Relaxed structures from a DFT study of a Si vacancy near the interface of SiO2 on the polar faces of 4H-SiC

They can include metastable forms and reference structures, such as a clean host or a free molecule. Learned potentials proposed many of the starting structures, and made any amorphous part.

A periodic cell (C182H16O126Si239, charge +1, net moment 1 μB), relaxed in HSE06:
563
Lattice="10.6704 11.089 0 -11.524 11.089 0 -0.8096 0.6209 25.9901" pbc="T T T"
C 4.058 4.624 0.523
C 3.622 15.715 0.522
C 3.167 7.616 0.647
C 2.732 18.702 0.646
C 0.967 5.291 0.736
C -4.949 6.853 0.718
C 6.151 6.853 0.727
C -2.828 9.021 0.713
C 8.266 9.02 0.725
C -3.566 12.124 0.748
C -6.594 12.71 0.664
C 4.501 12.715 0.666
C 1.883 2.371 0.776
C -1.087 3.042 0.807
C -1.916 6.058 0.816
C 0.181 8.28 0.819
C -5.799 9.804 0.793
C 5.302 9.808 0.803
C -8.788 10.547 0.78
C 2.314 10.553 0.779
C -0.677 11.193 0.785
C 10.418 11.192 0.786
C 7.531 12.126 0.753
C 1.45 13.464 0.789
C -1.517 14.131 0.817
C -4.497 14.968 0.804
C 6.598 14.97 0.795
C 0.534 16.38 0.752
C -2.346 17.145 0.834
C -0.254 19.363 0.835
Si 2.749 5.843 1.184
Si -7.901 13.976 1.245
Si 3.193 13.979 1.249
Si 2.315 16.933 1.192
Si -6.23 8.074 1.344
Si -4.069 10.313 1.278
Si 7.029 10.316 1.295
Si -5.791 16.209 1.314
Si 5.301 16.209 1.306
Si 0.603 3.571 1.398
Si -2.365 4.311 1.401
Si -0.229 6.575 1.446
Si -3.249 7.311 1.356
Si 4.874 8.079 1.353
Si 1.893 8.81 1.358
Si -1.12 9.488 1.385
Si -7.071 11.03 1.372
Si 4.03 11.035 1.377
Si -10.071 11.741 1.395
Si 1.027 11.741 1.397
Si -4.934 13.252 1.364
Si 6.164 13.256 1.367
Si 0.169 14.661 1.415
Si -2.793 15.397 1.413
Si -3.677 18.4 1.373
Si 1.459 19.893 1.365
Si -1.55 20.58 1.396
Si -1.897 12.441 1.514
Si 9.201 12.446 1.514
Si -0.662 17.659 1.469
C 2.751 5.835 3.136
C 2.307 16.925 3.149
C -3.227 7.308 3.24
C -6.23 8.06 3.228
C 4.882 8.065 3.24
C 1.906 8.796 3.246
C -4.07 10.297 3.196
C 7.031 10.299 3.216
C -7.072 11.022 3.25
C -7.907 13.977 3.172
C 3.184 13.979 3.177
C -5.794 16.191 3.222
C 5.29 16.192 3.208
C 0.616 3.602 3.275
C -2.368 4.35 3.273
C -0.223 6.562 3.299
C -1.1 9.508 3.267
C 4.032 11.027 3.256
C -10.061 11.749 3.273
C 1.037 11.747 3.276
C 9.171 12.47 3.347
C -4.937 13.225 3.252
C 6.161 13.231 3.251
C 0.176 14.692 3.299
C -2.798 15.43 3.29
C -0.664 17.643 3.326
C -3.651 18.392 3.262
C 1.466 19.878 3.256
C -1.531 20.602 3.277
C -1.929 12.462 3.35
Si 2.338 4.118 3.826
Si 4.446 6.335 3.833
Si -4.515 8.556 3.837
Si -6.221 14.465 3.848
Si 1.906 15.206 3.836
Si 4.008 17.42 3.834
Si 0.206 1.89 3.929
Si -0.657 4.836 3.897
Si -3.669 5.585 3.859
Si 1.496 7.063 3.857
Si -1.521 7.791 3.891
Si 6.598 8.556 3.867
Si -7.502 9.293 3.873
Si 3.608 9.298 3.878
Si 0.616 10.014 3.886
Si -2.378 10.73 3.898
Si 8.722 10.746 3.912
Si -5.363 11.498 3.86
Si 5.741 11.509 3.874
Si -8.345 12.258 3.861
Si 2.754 12.259 3.865
Si -0.222 12.97 3.93
Si -3.234 13.705 3.896
Si 7.866 13.716 3.898
Si 4.875 14.468 3.851
Si -1.103 15.92 3.93
Si -4.082 16.669 3.882
Si 1.049 18.148 3.885
Si -1.949 18.888 3.908
Si 0.185 21.109 3.891
C 2.343 4.121 5.737
C 4.457 6.338 5.734
C -4.519 8.548 5.736
C -5.366 11.479 5.748
C -6.212 14.46 5.747
C 1.901 15.208 5.745
C 4.003 17.423 5.738
C 0.198 1.896 5.801
C -0.66 4.844 5.775
C -3.668 5.588 5.75
C 1.495 7.066 5.751
C -1.517 7.793 5.772
C 6.615 8.54 5.781
C -7.505 9.289 5.766
C 3.617 9.293 5.772
C 0.622 10.017 5.78
C -2.38 10.727 5.777
C 8.722 10.757 5.789
C 5.743 11.496 5.764
C -8.343 12.256 5.762
C 2.754 12.253 5.767
C -0.234 12.972 5.804
C -3.24 13.684 5.785
C 7.863 13.719 5.777
C 4.875 14.462 5.751
C -1.122 15.922 5.843
C -4.069 16.664 5.804
C 1.023 18.147 5.795
C -1.941 18.904 5.783
C 0.191 21.119 5.782
Si 0.638 3.627 6.382
Si -2.377 4.358 6.375
Si 2.765 5.839 6.381
Si -0.216 6.57 6.37
Si -3.24 7.316 6.361
Si -6.226 8.055 6.373
Si 4.901 8.057 6.383
Si 1.915 8.788 6.391
Si -1.086 9.512 6.395
Si -4.092 10.254 6.389
Si 7.02 10.274 6.408
Si -7.073 11.01 6.387
Si 4.039 11.019 6.395
Si 1.056 11.744 6.402
Si -10.045 11.758 6.406
Si -1.948 12.447 6.365
Si 9.148 12.488 6.39
Si -4.959 13.192 6.356
Si 6.154 13.222 6.381
Si -7.916 13.975 6.383
Si 3.178 13.975 6.389
Si 0.205 14.705 6.378
Si -2.831 15.385 6.418
Si -5.801 16.194 6.353
Si 5.287 16.194 6.363
Si 2.31 16.928 6.397
Si -0.702 17.67 6.436
Si -3.614 18.397 6.425
Si 1.464 19.882 6.4
Si -1.514 20.633 6.406
C -0.206 6.579 8.245
C -3.241 7.326 8.235
C -1.96 12.438 8.235
C -4.95 13.175 8.234
C 0.189 14.728 8.25
C -5.764 16.203 8.227
C 5.274 16.203 8.245
C 0.648 3.635 8.258
C -2.374 4.363 8.251
C 2.777 5.842 8.277
C 4.945 8.049 8.273
C -6.226 8.056 8.266
C -9.2 8.803 8.284
C 1.928 8.79 8.28
C -1.082 9.519 8.277
C -4.09 10.259 8.278
C 7.023 10.289 8.293
C -7.068 11.013 8.282
C 4.04 11.019 8.29
C -10.04 11.773 8.294
C 1.051 11.755 8.29
C 9.149 12.496 8.26
C 6.147 13.221 8.262
C -7.903 13.978 8.28
C 3.171 13.978 8.285
C 2.269 16.938 8.29
C -0.826 17.708 8.337
C -3.48 18.372 8.328
C -1.505 20.663 8.284
Si -1.058 3.118 8.85
Si -1.934 6.116 8.823
Si -1.427 14.078 8.839
Si -4.589 14.886 8.786
Si 6.553 14.953 8.836
Si 1.062 5.349 8.91
Si -4.943 6.829 8.888
Si 3.223 7.562 8.917
Si 0.213 8.292 8.9
Si -2.801 9.032 8.899
Si -5.798 9.773 8.919
Si 5.325 9.786 8.925
Si -8.772 10.529 8.918
Si 2.342 10.519 8.916
Si -0.652 11.237 8.904
Si -11.757 11.294 8.911
Si -3.66 11.972 8.905
Si 7.449 12.02 8.92
Si -6.659 12.728 8.934
Si 4.453 12.743 8.943
Si -9.612 13.5 8.924
Si 1.481 13.484 8.928
Si -7.482 15.695 8.916
Si 3.575 15.705 8.921
Si 0.541 16.464 8.931
Si -5.271 17.911 8.902
Si 2.743 18.658 8.92
Si -0.244 19.43 8.915
Si -3.199 20.168 8.916
C -2.245 17.676 8.97
C -2.34 17.29 10.441
C -4.518 14.944 10.612
C -1.041 3.107 10.708
C -1.931 6.128 10.669
C -1.477 14.185 10.656
C 6.554 14.947 10.683
C 1.061 5.351 10.815
C -4.933 6.836 10.781
C -7.908 7.576 10.82
C 3.205 7.574 10.816
C 0.201 8.3 10.785
C -2.8 9.047 10.789
C -5.789 9.787 10.819
C 5.316 9.794 10.825
C -8.764 10.54 10.802
C 2.331 10.53 10.8
C -11.76 11.297 10.799
C -0.667 11.278 10.784
C -3.645 12.007 10.801
C 7.453 12.03 10.826
C -9.608 13.513 10.826
C 1.476 13.505 10.822
C -7.472 15.705 10.81
C 3.604 15.706 10.821
C 0.616 16.441 10.819
C -5.343 17.93 10.779
C -0.226 19.417 10.79
C -3.219 20.168 10.796
C -6.637 12.748 10.851
C 4.451 12.748 10.867
Si -2.772 15.51 10.961
Si -2.365 4.363 11.09
Si -3.627 18.419 11.348
Si -5.329 5.101 11.386
Si 2.773 5.852 11.448
Si -0.253 6.567 11.394
Si -3.215 7.302 11.384
Si -9.195 8.818 11.42
Si 1.903 8.804 11.414
Si -1.082 9.543 11.387
Si -4.078 10.277 11.43
Si 7.023 10.301 11.441
Si -10.047 11.781 11.408
Si 1.047 11.768 11.402
Si -1.943 12.51 11.43
Si -4.908 13.256 11.414
Si 0.179 14.723 11.441
Si -5.74 16.195 11.357
Si -0.684 17.683 11.358
Si -1.504 20.659 11.399
Si -1.508 1.443 11.457
Si 0.608 3.633 11.456
Si -6.198 8.065 11.462
Si 4.909 8.071 11.458
Si -7.07 11.007 11.477
Si 4.025 11.006 11.48
Si 6.178 13.266 11.452
Si -7.916 14 11.495
Si 3.173 13.999 11.5
Si 2.335 16.942 11.451
C -2.761 15.502 12.699
C -2.358 4.348 12.812
C -5.691 16.179 13.228
C -3.607 18.378 13.239
C -5.281 5.091 13.262
C 2.794 5.867 13.347
C -0.281 6.541 13.291
C -3.195 7.278 13.275
C -9.214 8.813 13.289
C 1.883 8.804 13.285
C -1.079 9.57 13.25
C -4.074 10.292 13.312
C 7.023 10.297 13.325
C -10.041 11.783 13.262
C 1.049 11.776 13.253
C -4.888 13.29 13.331
C -0.715 17.645 13.253
C -1.501 20.669 13.261
C -1.512 1.467 13.431
C 0.568 3.638 13.404
C -6.176 8.066 13.399
C 4.928 8.064 13.391
C -7.069 10.996 13.395
C 4.021 10.99 13.4
C -1.94 12.562 13.387
C 6.193 13.279 13.38
C 0.132 14.726 13.381
C 2.355 16.96 13.35
C -7.93 14.023 13.451
C 3.151 14.021 13.456
Si -3.875 16.552 13.724
Si -0.902 4.803 13.84
Si -3.459 5.446 13.787
Si -1.499 7.824 13.836
Si -3.155 14.013 13.773
Si -1.325 15.91 13.78
Si -1.922 18.924 13.823
Si -2.742 2.894 13.873
Si -6.542 6.309 13.916
Si 4.567 6.306 13.899
Si 1.427 7.079 13.888
Si 6.672 8.54 13.938
Si -10.473 10.064 13.882
Si 0.62 10.054 13.873
Si -2.367 10.789 13.909
Si 8.732 10.79 13.93
Si -5.343 11.54 13.945
Si -6.16 14.518 13.934
Si 0.992 18.176 13.874
Si 0.229 1.887 13.993
Si 2.252 4.208 14.035
Si -4.43 8.537 13.952
Si -7.537 9.229 14.032
Si 3.561 9.223 14.028
Si 5.743 11.532 13.966
Si 2.733 12.245 13.957
Si -8.356 12.25 13.958
Si -0.203 12.973 13.973
Si 4.92 14.516 13.957
Si 1.816 15.298 14.032
C -2.802 15.507 15.034
C -2.377 4.42 15.128
H 1.271 7.147 15.335
H 0.8 18.232 15.318
O -6.305 6.174 15.541
O 4.819 6.161 15.521
O -1.553 7.962 15.463
O -10.422 10.228 15.524
O 0.667 10.223 15.515
O -2.357 10.532 15.538
O -1.978 19.033 15.452
O 1.992 4.497 15.646
O -4.099 8.582 15.578
O 7.005 8.552 15.564
O 3.332 8.945 15.641
O -7.772 8.951 15.645
O 8.737 10.514 15.555
O 5.635 11.547 15.58
O -5.444 11.583 15.557
O -8.568 12.13 15.586
O 2.516 12.129 15.583
O -0.009 12.754 15.63
O -5.978 14.728 15.559
O 5.08 14.731 15.584
O 1.546 15.581 15.643
O 0.432 1.67 15.65
Si -2.603 9.023 16.113
H -2.827 15.518 16.119
Si -3.029 20.089 16.112
H -2.395 4.461 16.213
Si -9.991 11.646 16.217
Si 1.092 11.642 16.209
Si -6.321 16.005 16.495
Si 4.75 16.015 16.512
H -0.702 1.78 17.095
Si 2.412 5.142 17.082
O 2.461 6.756 17.072
Si -8.032 8.254 17.105
Si 3.08 8.257 17.105
Si 5.792 11.849 17.146
Si -5.306 11.856 17.131
H -1.132 12.871 17.086
Si 1.958 16.234 17.081
O 2.002 17.849 17.06
O -4.075 12.875 17.329
O 7.02 12.876 17.325
O -7.633 15.655 17.367
O 3.438 15.672 17.386
O -4.838 5.289 17.646
O -5.245 16.371 17.633
O -2.338 8.962 17.678
O -6.641 12.562 17.729
O 4.456 12.556 17.744
O -2.767 20.026 17.676
O -6.579 8.193 17.793
O 4.534 8.205 17.79
O -5.045 10.41 17.823
O -9.872 11.501 17.815
O 1.211 11.497 17.807
O 6.073 10.415 17.853
O -1.51 12.64 17.942
O -1.086 1.554 17.95
O 2.074 9.104 18.047
O -9.032 9.102 18.053
O 1.525 4.606 18.321
O 1.071 15.692 18.318
Si -2.916 13.254 18.387
Si 8.176 13.256 18.388
O -2.387 3.789 18.507
O -2.805 14.876 18.501
Si -5.525 9.081 18.619
Si 5.58 9.083 18.636
O -2.151 6.49 18.698
O -2.572 17.574 18.707
Si -2.708 7.998 18.919
Si -9.621 10.327 18.934
Si 1.475 10.325 18.927
Si -3.133 19.079 18.928
O -4.318 8.084 19.012
O -4.743 19.169 19.033
Si -6.973 13.316 19.13
Si 4.118 13.319 19.138
Si -5.227 5.05 19.242
Si -5.647 16.135 19.228
O -8.533 13.706 19.268
O 2.557 13.71 19.264
O -6.043 14.584 19.394
O 5.046 14.587 19.403
Si -2.407 5.085 19.479
Si -2.83 16.167 19.481
Si 1.89 3.724 19.647
Si 1.451 14.813 19.642
H -6.276 5.948 19.714
O 0.072 10.022 19.657
H -6.7 17.034 19.69
O -0.354 21.121 19.665
O -3.344 12.558 19.783
O 7.743 12.559 19.783
O -6.218 9.576 19.975
O 4.872 9.576 19.985
O -3.883 5.243 20.122
O -8.577 10.663 20.146
O 2.515 10.666 20.142
O -4.309 16.325 20.117
O 0.529 3.026 20.176
O 0.097 14.108 20.18
O -2.054 8.603 20.25
O -6.562 12.264 20.273
O 4.524 12.271 20.288
O -2.475 19.694 20.252
O -1.318 4.861 20.643
Si -7.031 10.777 20.658
Si 4.059 10.779 20.664
O -1.749 15.941 20.651
Si -1.006 9.689 20.813
Si -1.435 20.784 20.818
O 2.441 4.663 20.877
O 2.002 15.758 20.868
Si -0.514 3.607 21.284
O -1.848 10.977 21.312
O 9.244 10.982 21.314
Si -2.846 12.255 21.283
Si 8.247 12.26 21.282
Si -0.942 14.69 21.29
O -1.55 2.466 21.732
O -1.975 13.547 21.742
O 1.063 6.699 21.771
O 0.621 17.788 21.772
O -0.245 9.006 22.07
O -0.678 20.099 22.077
Si 1.66 5.246 22.178
O -6.575 10.689 22.21
O 4.518 10.691 22.217
O -4.17 12.028 22.21
O 6.925 12.033 22.214
Si 1.226 16.337 22.175
O 0.416 4.22 22.482
O -0.012 15.306 22.486
Si 0.196 7.632 22.768
Si -0.24 18.722 22.772
Si -5.47 11.528 23.064
Si 5.625 11.529 23.069
O -1.119 6.782 23.227
O -1.555 17.876 23.24
O 2.536 5.491 23.518
O 2.105 16.582 23.512
O -6.3 12.651 23.849
O 4.798 12.652 23.856
O -2.266 4.453 24.135
O 1.143 7.92 24.057
O -2.696 15.547 24.144
O 0.709 19.005 24.059
O -1.346 2.021 24.342
O -6.028 5.985 24.335
O -7.172 8.174 24.295
O -4.429 8.239 24.309
O 3.932 8.175 24.298
O -4.933 10.645 24.294
O 6.164 10.643 24.297
O -1.768 13.118 24.349
O -7.41 14.78 24.252
O 3.683 14.782 24.251
O -6.448 17.073 24.341
O -4.852 19.326 24.318
O -8.72 10.108 24.361
O 2.383 10.112 24.362
O -2.389 10.372 24.363
O -11.103 11.24 24.361
O -0.003 11.242 24.361
O -8.899 12.66 24.393
O 2.197 12.666 24.392
O -2.816 21.454 24.372
Si -1.503 5.868 24.494
Si -1.936 16.962 24.507
Si -7.846 16.255 24.623
Si 3.244 16.257 24.62
Si -5.788 7.507 24.841
Si 5.314 7.506 24.848
Si -8.667 8.554 24.785
Si 2.437 8.557 24.785
Si -3.788 9.668 24.847
Si -7.446 13.281 24.766
Si 3.65 13.285 24.769
Si 7.307 9.667 24.857
Si -9.604 11.312 24.927
Si 1.497 11.316 24.926
Si -1.468 11.623 24.911
Si 9.626 11.62 24.913
Si -2.303 3.112 25.073
Si -2.729 14.205 25.079
O -0.097 5.655 25.316
O -0.532 16.747 25.332
O -2.538 6.759 25.376
O -4.078 13.226 25.367
O 7.019 13.22 25.368
O -2.972 17.846 25.395
H 0.991 2.999 25.672
H -0.643 8.856 25.715
H -6.64 10.435 25.691
H 4.467 10.44 25.7
H 0.551 14.101 25.685
H -5.274 15.582 25.699
H 5.816 15.578 25.691
H -1.084 19.928 25.732
